Relaxed structures from a DFT study of BH2OC(CH3)(CHC(CH3)(O)) adsorbed on Ir(211)

They can include metastable forms and reference structures, such as a clean host or a free molecule. Learned potentials proposed many of the starting structures, and made any amorphous part.

A slab (BC5H9Ir72O2), relaxed in rev-vdW-DF2 with the first 36 atoms held:
89
Lattice="10.5678 0 0 -2.1136 10.3543 0 0 0 25" pbc="T T F"
Ir 9.511 0.863 6
Ir 7.397 2.589 6
Ir 5.284 4.314 6
Ir 3.17 6.04 6
Ir 1.057 7.766 6
Ir -1.057 9.492 6
Ir 3.523 0 6.788
Ir 1.409 1.726 6.788
Ir -0.705 3.451 6.788
Ir 7.75 5.177 6.788
Ir 5.636 6.903 6.788
Ir 3.523 8.629 6.788
Ir 5.988 0.863 7.575
Ir 3.875 2.589 7.575
Ir 1.761 4.314 7.575
Ir -0.352 6.04 7.575
Ir 8.102 7.766 7.575
Ir 5.988 9.492 7.575
Ir 0 0 8.363
Ir 8.454 1.726 8.363
Ir 6.341 3.451 8.363
Ir 4.227 5.177 8.363
Ir 2.114 6.903 8.363
Ir 0 8.629 8.363
Ir 2.466 0.863 9.151
Ir 0.352 2.589 9.151
Ir 8.806 4.314 9.151
Ir 6.693 6.04 9.151
Ir 4.579 7.766 9.151
Ir 2.466 9.492 9.151
Ir 7.045 0 9.938
Ir 4.932 1.726 9.938
Ir 2.818 3.451 9.938
Ir 0.705 5.177 9.938
Ir -1.409 6.903 9.938
Ir 7.045 8.629 9.938
Ir 9.496 0.847 10.727
Ir 7.387 2.563 10.709
Ir 5.258 4.294 10.701
Ir 3.153 6.029 10.712
Ir 1.043 7.751 10.719
Ir -1.067 9.474 10.716
Ir 7.735 5.165 11.438
Ir 1.379 1.704 11.489
Ir 9.858 3.422 11.466
Ir 5.613 6.882 11.451
Ir 3.518 8.612 11.455
Ir 1.389 10.342 11.456
Ir 5.997 0.872 12.244
Ir 3.891 2.584 12.302
Ir 1.746 4.295 12.262
Ir -0.333 6.057 12.286
Ir 8.125 7.766 12.271
Ir 6.019 9.493 12.285
Ir 6.328 3.474 13.07
Ir 4.217 5.181 13.12
Ir 2.123 6.947 13.1
Ir -0.001 8.642 13.139
Ir -2.093 10.346 13.095
Ir 8.467 1.694 13.298
Ir 8.725 4.279 13.701
Ir 2.496 0.883 13.803
Ir 6.645 6.013 13.754
Ir 4.561 7.722 13.781
Ir 2.422 9.488 13.782
Ir 0.294 2.604 13.952
Ir 2.788 3.404 14.538
Ir 6.99 8.499 14.534
Ir 4.805 10.218 14.505
Ir 4.975 1.715 14.569
Ir 0.782 5.165 14.557
Ir 9.077 6.791 14.613
C 8.746 1.534 15.456
H 9.28 0.575 15.588
B -0.975 4.942 15.605
H 2.074 4.673 15.661
H 8.283 7.961 15.701
C 9.805 2.539 15.885
O 6.355 2.188 15.978
C 7.359 1.26 16.062
O 9.215 3.823 16.306
H 0.576 1.095 16.781
C 0.128 2.071 17.018
H 0.934 2.795 17.197
C 7.371 0.573 17.42
H 6.02 10.139 17.472
H 6.384 0.14 17.637
H 10.1 1.978 17.944
H 7.586 1.333 18.192

A slab (BC5H9Ir72O2), relaxed in rev-vdW-DF2 with the first 36 atoms held:
89
Lattice="10.5678 0 0 -2.1136 10.3543 0 0 0 25" pbc="T T F"
Ir 9.511 0.863 6
Ir 7.397 2.589 6
Ir 5.284 4.314 6
Ir 3.17 6.04 6
Ir 1.057 7.766 6
Ir -1.057 9.492 6
Ir 3.523 0 6.788
Ir 1.409 1.726 6.788
Ir -0.705 3.451 6.788
Ir 7.75 5.177 6.788
Ir 5.636 6.903 6.788
Ir 3.523 8.629 6.788
Ir 5.988 0.863 7.575
Ir 3.875 2.589 7.575
Ir 1.761 4.314 7.575
Ir -0.352 6.04 7.575
Ir 8.102 7.766 7.575
Ir 5.988 9.492 7.575
Ir 0 0 8.363
Ir 8.454 1.726 8.363
Ir 6.341 3.451 8.363
Ir 4.227 5.177 8.363
Ir 2.114 6.903 8.363
Ir 0 8.629 8.363
Ir 2.466 0.863 9.151
Ir 0.352 2.589 9.151
Ir 8.806 4.314 9.151
Ir 6.693 6.04 9.151
Ir 4.579 7.766 9.151
Ir 2.466 9.492 9.151
Ir 7.045 0 9.938
Ir 4.932 1.726 9.938
Ir 2.818 3.451 9.938
Ir 0.705 5.177 9.938
Ir -1.409 6.903 9.938
Ir 7.045 8.629 9.938
Ir 9.5 0.846 10.716
Ir 7.386 2.572 10.719
Ir 5.274 4.297 10.714
Ir 3.154 6.024 10.713
Ir 1.044 7.752 10.719
Ir -1.077 9.478 10.725
Ir 5.62 6.883 11.447
Ir 3.504 8.609 11.445
Ir 1.381 1.717 11.485
Ir 9.846 3.425 11.488
Ir 7.738 5.151 11.474
Ir 1.377 10.336 11.463
Ir 5.978 0.877 12.261
Ir 3.866 2.605 12.266
Ir 1.757 4.307 12.259
Ir -0.351 6.042 12.284
Ir 8.137 7.763 12.298
Ir 6.002 9.489 12.252
Ir 0.007 0.007 13.147
Ir 8.446 1.699 13.101
Ir 6.318 3.454 13.116
Ir 4.232 5.189 13.126
Ir 2.122 6.915 13.127
Ir -0.006 8.626 13.144
Ir 2.464 0.842 13.776
Ir 8.76 4.269 13.844
Ir 6.655 6.057 13.754
Ir 4.556 7.759 13.769
Ir 2.458 9.471 13.773
Ir 0.322 2.587 13.914
Ir 4.901 1.628 14.5
Ir 0.755 5.188 14.511
Ir 6.96 8.591 14.51
Ir 4.878 10.28 14.497
Ir 2.855 3.385 14.589
Ir 9.101 6.83 14.566
C 8.915 3.485 15.883
H 8.226 2.637 15.987
C -0.221 3.031 15.97
H 2.768 3.132 16.244
B 1.958 4.379 16.264
C 8.307 4.729 16.315
O 8.879 5.905 16.404
H 6.358 3.777 16.497
O 0.54 4.191 16.457
H 9.951 1.002 16.568
H 6.341 5.572 16.613
H 1.05 1.53 16.887
C 0 1.851 16.896
C 6.904 4.66 16.859
H 2.472 5.114 17.063
H -0.288 2.129 17.926
H 6.985 4.599 17.959

A slab (BC5H9Ir72O2), relaxed in rev-vdW-DF2 with the first 36 atoms held:
89
Lattice="10.5678 0 0 -2.1136 10.3543 0 0 0 25" pbc="T T F"
Ir 9.511 0.863 6
Ir 7.397 2.589 6
Ir 5.284 4.314 6
Ir 3.17 6.04 6
Ir 1.057 7.766 6
Ir -1.057 9.492 6
Ir 3.523 0 6.788
Ir 1.409 1.726 6.788
Ir -0.705 3.451 6.788
Ir 7.75 5.177 6.788
Ir 5.636 6.903 6.788
Ir 3.523 8.629 6.788
Ir 5.988 0.863 7.575
Ir 3.875 2.589 7.575
Ir 1.761 4.314 7.575
Ir -0.352 6.04 7.575
Ir 8.102 7.766 7.575
Ir 5.988 9.492 7.575
Ir 0 0 8.363
Ir 8.454 1.726 8.363
Ir 6.341 3.451 8.363
Ir 4.227 5.177 8.363
Ir 2.114 6.903 8.363
Ir 0 8.629 8.363
Ir 2.466 0.863 9.151
Ir 0.352 2.589 9.151
Ir 8.806 4.314 9.151
Ir 6.693 6.04 9.151
Ir 4.579 7.766 9.151
Ir 2.466 9.492 9.151
Ir 7.045 0 9.938
Ir 4.932 1.726 9.938
Ir 2.818 3.451 9.938
Ir 0.705 5.177 9.938
Ir -1.409 6.903 9.938
Ir 7.045 8.629 9.938
Ir 9.498 0.846 10.715
Ir 7.382 2.572 10.716
Ir 5.272 4.294 10.715
Ir 3.159 6.017 10.716
Ir 1.037 7.744 10.714
Ir -1.074 9.466 10.719
Ir 1.389 1.703 11.455
Ir 9.847 3.431 11.463
Ir 7.74 5.162 11.454
Ir 5.626 6.881 11.46
Ir 3.509 8.605 11.454
Ir 1.391 10.324 11.457
Ir 5.997 9.507 12.238
Ir 6.011 0.865 12.259
Ir 3.876 2.602 12.257
Ir 1.75 4.337 12.293
Ir -0.338 6.037 12.296
Ir 8.12 7.768 12.306
Ir 8.466 1.736 13.144
Ir 4.234 5.183 13.149
Ir 2.124 6.915 13.104
Ir 0.002 8.632 13.13
Ir -2.11 10.352 13.126
Ir 6.345 3.449 13.154
Ir 2.466 0.844 13.774
Ir 0.356 2.542 13.768
Ir 8.781 4.298 13.775
Ir 6.674 5.998 13.771
Ir 4.568 7.754 13.767
Ir 2.46 9.477 13.772
Ir 4.883 1.647 14.496
Ir 2.804 3.344 14.495
Ir 0.693 5.14 14.546
Ir 4.865 10.286 14.519
Ir 9.094 6.859 14.648
Ir 6.992 8.551 14.572
H 6.251 9.794 15.599
H 2.518 7.583 16.307
B 7.86 7.931 16.339
C 0.909 6.121 16.442
H 1.192 9.48 16.406
H 3.031 5.89 16.517
O 0.697 4.804 16.574
C -0.347 6.92 16.558
C 2.276 6.635 16.806
C -0.478 8.302 16.962
O -1.693 8.751 17.04
H -1.111 6.307 17.078
H 7.18 7.285 17.106
C 0.591 9.263 17.312
H 0.146 10.203 17.659
H 2.333 6.779 17.9
H 1.28 8.855 18.063

A slab (BC5H9Ir72O2), relaxed in rev-vdW-DF2 with the first 36 atoms held:
89
Lattice="10.5678 0 0 -2.1136 10.3543 0 0 0 25" pbc="T T F"
Ir 9.511 0.863 6
Ir 7.397 2.589 6
Ir 5.284 4.314 6
Ir 3.17 6.04 6
Ir 1.057 7.766 6
Ir -1.057 9.492 6
Ir 3.523 0 6.788
Ir 1.409 1.726 6.788
Ir -0.705 3.451 6.788
Ir 7.75 5.177 6.788
Ir 5.636 6.903 6.788
Ir 3.523 8.629 6.788
Ir 5.988 0.863 7.575
Ir 3.875 2.589 7.575
Ir 1.761 4.314 7.575
Ir -0.352 6.04 7.575
Ir 8.102 7.766 7.575
Ir 5.988 9.492 7.575
Ir 0 0 8.363
Ir 8.454 1.726 8.363
Ir 6.341 3.451 8.363
Ir 4.227 5.177 8.363
Ir 2.114 6.903 8.363
Ir 0 8.629 8.363
Ir 2.466 0.863 9.151
Ir 0.352 2.589 9.151
Ir 8.806 4.314 9.151
Ir 6.693 6.04 9.151
Ir 4.579 7.766 9.151
Ir 2.466 9.492 9.151
Ir 7.045 0 9.938
Ir 4.932 1.726 9.938
Ir 2.818 3.451 9.938
Ir 0.705 5.177 9.938
Ir -1.409 6.903 9.938
Ir 7.045 8.629 9.938
Ir 9.494 0.843 10.719
Ir 7.381 2.57 10.715
Ir 5.271 4.293 10.714
Ir 3.156 6.021 10.716
Ir 1.041 7.751 10.71
Ir -1.074 9.476 10.714
Ir 1.376 1.713 11.486
Ir 9.851 3.418 11.486
Ir 7.737 5.159 11.453
Ir 5.62 6.875 11.458
Ir 3.505 8.608 11.451
Ir 1.389 10.338 11.451
Ir 5.989 0.877 12.259
Ir 3.867 2.607 12.269
Ir 1.751 4.325 12.3
Ir -0.343 6.04 12.255
Ir 8.137 7.755 12.293
Ir 6.01 9.487 12.267
Ir 8.445 1.727 13.128
Ir 6.331 3.458 13.15
Ir 4.228 5.182 13.127
Ir 2.129 6.919 13.109
Ir 0.012 8.641 13.129
Ir -2.108 10.34 13.122
Ir 2.488 0.831 13.769
Ir 0.335 2.568 13.836
Ir 8.762 4.305 13.757
Ir 6.664 6.022 13.773
Ir 4.565 7.766 13.774
Ir 2.464 9.48 13.773
Ir 4.895 1.647 14.506
Ir 6.969 8.559 14.506
Ir 4.878 10.289 14.501
Ir 2.802 3.367 14.555
Ir 0.702 5.186 14.556
Ir 9.088 6.865 14.597
O 0.122 2.152 15.925
B -0.117 6.528 16.238
H 9.041 6.611 16.306
C 1.686 4.864 16.422
H 2.533 6.868 16.549
C 2.07 3.433 16.593
O 0.277 5.149 16.668
H 3.69 5.532 16.68
C 1.027 2.407 16.761
H 0.432 7.441 16.789
C 2.68 5.863 16.959
H 2.876 3.311 17.329
H 0.235 0.843 17.995
H 2.022 1.003 17.997
C 1.067 1.556 17.992
H 2.607 5.905 18.06
H 1.049 2.179 18.899

A slab (BC5H9Ir72O2), relaxed in rev-vdW-DF2 with the first 36 atoms held:
89
Lattice="10.5678 0 0 -2.1136 10.3543 0 0 0 25" pbc="T T F"
Ir 9.511 0.863 6
Ir 7.397 2.589 6
Ir 5.284 4.314 6
Ir 3.17 6.04 6
Ir 1.057 7.766 6
Ir -1.057 9.492 6
Ir 3.523 0 6.788
Ir 1.409 1.726 6.788
Ir -0.705 3.451 6.788
Ir 7.75 5.177 6.788
Ir 5.636 6.903 6.788
Ir 3.523 8.629 6.788
Ir 5.988 0.863 7.575
Ir 3.875 2.589 7.575
Ir 1.761 4.314 7.575
Ir -0.352 6.04 7.575
Ir 8.102 7.766 7.575
Ir 5.988 9.492 7.575
Ir 0 0 8.363
Ir 8.454 1.726 8.363
Ir 6.341 3.451 8.363
Ir 4.227 5.177 8.363
Ir 2.114 6.903 8.363
Ir 0 8.629 8.363
Ir 2.466 0.863 9.151
Ir 0.352 2.589 9.151
Ir 8.806 4.314 9.151
Ir 6.693 6.04 9.151
Ir 4.579 7.766 9.151
Ir 2.466 9.492 9.151
Ir 7.045 0 9.938
Ir 4.932 1.726 9.938
Ir 2.818 3.451 9.938
Ir 0.705 5.177 9.938
Ir -1.409 6.903 9.938
Ir 7.045 8.629 9.938
Ir 9.502 0.857 10.707
Ir 7.388 2.577 10.711
Ir 5.264 4.292 10.721
Ir 3.149 6.016 10.716
Ir 1.037 7.739 10.723
Ir -1.067 9.476 10.718
Ir 1.402 1.709 11.449
Ir 5.62 6.883 11.437
Ir 9.847 3.445 11.453
Ir 7.729 5.149 11.452
Ir 3.489 8.608 11.469
Ir 1.403 10.309 11.504
Ir 5.989 9.503 12.232
Ir 6.011 0.874 12.251
Ir 3.914 2.566 12.302
Ir 1.765 4.316 12.26
Ir -0.383 6.075 12.313
Ir 8.106 7.778 12.26
Ir 0.002 0.008 13.127
Ir 8.471 1.759 13.12
Ir 6.351 3.443 13.147
Ir 2.098 6.883 13.141
Ir -0.011 8.627 13.134
Ir 4.236 5.166 13.152
Ir 6.668 5.999 13.75
Ir 4.536 7.705 13.723
Ir 2.419 0.874 13.777
Ir 0.34 2.573 13.771
Ir 8.809 4.33 13.792
Ir 2.451 9.441 13.877
Ir 2.743 3.401 14.511
Ir 0.673 5.093 14.511
Ir 6.947 8.537 14.503
Ir 4.997 10.344 14.475
Ir 4.852 1.695 14.589
Ir 9.074 6.87 14.62
H 2.394 9.297 15.754
B 3.317 10.235 15.796
H 4.949 1.005 16.317
O 8.766 7.764 16.445
C 7.738 8.664 16.433
H 0.493 0.074 16.533
H 3.259 7.378 16.642
C 6.363 8.053 16.614
O 4.633 9.801 16.569
H 6.437 6.983 16.837
C 5.055 8.537 16.861
H 9.343 0.344 16.954
C 8.072 9.999 17.042
C 4.004 7.637 17.417
H 4.437 6.705 17.797
H 8.318 9.86 18.109
H 3.462 8.149 18.228

A slab (BC5H9Ir72O2), relaxed in rev-vdW-DF2 with the first 36 atoms held:
89
Lattice="10.5678 0 0 -2.1136 10.3543 0 0 0 25" pbc="T T F"
Ir 9.511 0.863 6
Ir 7.397 2.589 6
Ir 5.284 4.314 6
Ir 3.17 6.04 6
Ir 1.057 7.766 6
Ir -1.057 9.492 6
Ir 3.523 0 6.788
Ir 1.409 1.726 6.788
Ir -0.705 3.451 6.788
Ir 7.75 5.177 6.788
Ir 5.636 6.903 6.788
Ir 3.523 8.629 6.788
Ir 5.988 0.863 7.575
Ir 3.875 2.589 7.575
Ir 1.761 4.314 7.575
Ir -0.352 6.04 7.575
Ir 8.102 7.766 7.575
Ir 5.988 9.492 7.575
Ir 0 0 8.363
Ir 8.454 1.726 8.363
Ir 6.341 3.451 8.363
Ir 4.227 5.177 8.363
Ir 2.114 6.903 8.363
Ir 0 8.629 8.363
Ir 2.466 0.863 9.151
Ir 0.352 2.589 9.151
Ir 8.806 4.314 9.151
Ir 6.693 6.04 9.151
Ir 4.579 7.766 9.151
Ir 2.466 9.492 9.151
Ir 7.045 0 9.938
Ir 4.932 1.726 9.938
Ir 2.818 3.451 9.938
Ir 0.705 5.177 9.938
Ir -1.409 6.903 9.938
Ir 7.045 8.629 9.938
Ir 9.497 0.835 10.709
Ir 7.377 2.571 10.71
Ir 5.269 4.298 10.716
Ir 3.158 6.02 10.716
Ir 1.043 7.747 10.723
Ir -1.072 9.466 10.723
Ir 1.393 1.702 11.452
Ir 9.84 3.428 11.456
Ir 7.736 5.165 11.464
Ir 5.624 6.88 11.463
Ir 3.511 8.604 11.457
Ir 1.397 10.331 11.452
Ir 6.012 0.855 12.281
Ir 3.888 2.591 12.25
Ir 1.758 4.332 12.256
Ir -0.345 6.058 12.27
Ir 8.095 7.78 12.314
Ir 5.992 9.492 12.286
Ir 0.012 0.01 13.106
Ir 8.46 1.721 13.094
Ir 6.344 3.449 13.139
Ir 2.121 6.909 13.146
Ir 0.009 8.63 13.141
Ir 4.226 5.181 13.151
Ir 2.453 0.852 13.77
Ir 0.353 2.569 13.772
Ir 8.809 4.26 13.764
Ir 6.654 6.009 13.773
Ir 4.58 7.752 13.784
Ir 2.451 9.477 13.774
Ir 4.843 1.664 14.494
Ir 2.764 3.375 14.495
Ir 0.681 5.074 14.497
Ir 4.851 10.31 14.54
Ir 9.099 6.785 14.57
Ir 7.071 8.64 14.623
H 8.684 5.989 15.942
C 7.534 9.874 16.301
O 7.548 0.67 16.392
H -1.969 10.122 16.368
H 9.959 2.376 16.648
B -1.209 7.275 16.582
C 8.787 0.63 16.666
C 7.244 8.496 16.751
H -0.193 7.018 17.178
H 5.124 8.627 17.181
O 8.392 7.912 17.318
C 9.378 1.789 17.391
H 5.841 7.01 17.377
C 6.016 8.087 17.517
H 8.592 2.433 17.803
H 10.085 1.468 18.169
H 6.177 8.27 18.593
